Relaxed crystal structures

Sr2Cu3O6 (C2/m), relaxed in PBE:
{"group": "C2/m", "cell": {"a": 8.234, "b": 11.075, "c": 4.208, "beta": 122.57}, "sites": [["Sr", "4h", 0, 0.2615, 0.5], ["Cu", "2a", 0, 0, 0], ["Cu", "4i", 0.3317, 0, -0.0035], ["O", "4g", 0, 0.3855, 0], ["O", "8j", 0.177, 0.1155, 0.0348]]}

CaCu2O4 (I41/a), relaxed in PBE:
{"group": "I4_1/a", "origin": 2, "cell": {"a": 5.794, "c": 9.487}, "sites": [["Ca", "4b", 0, 0.25, 0.625], ["Cu", "8c", 0, 0, 0], ["O", "16f", 0.275, 0.1046, 0.0759]]}
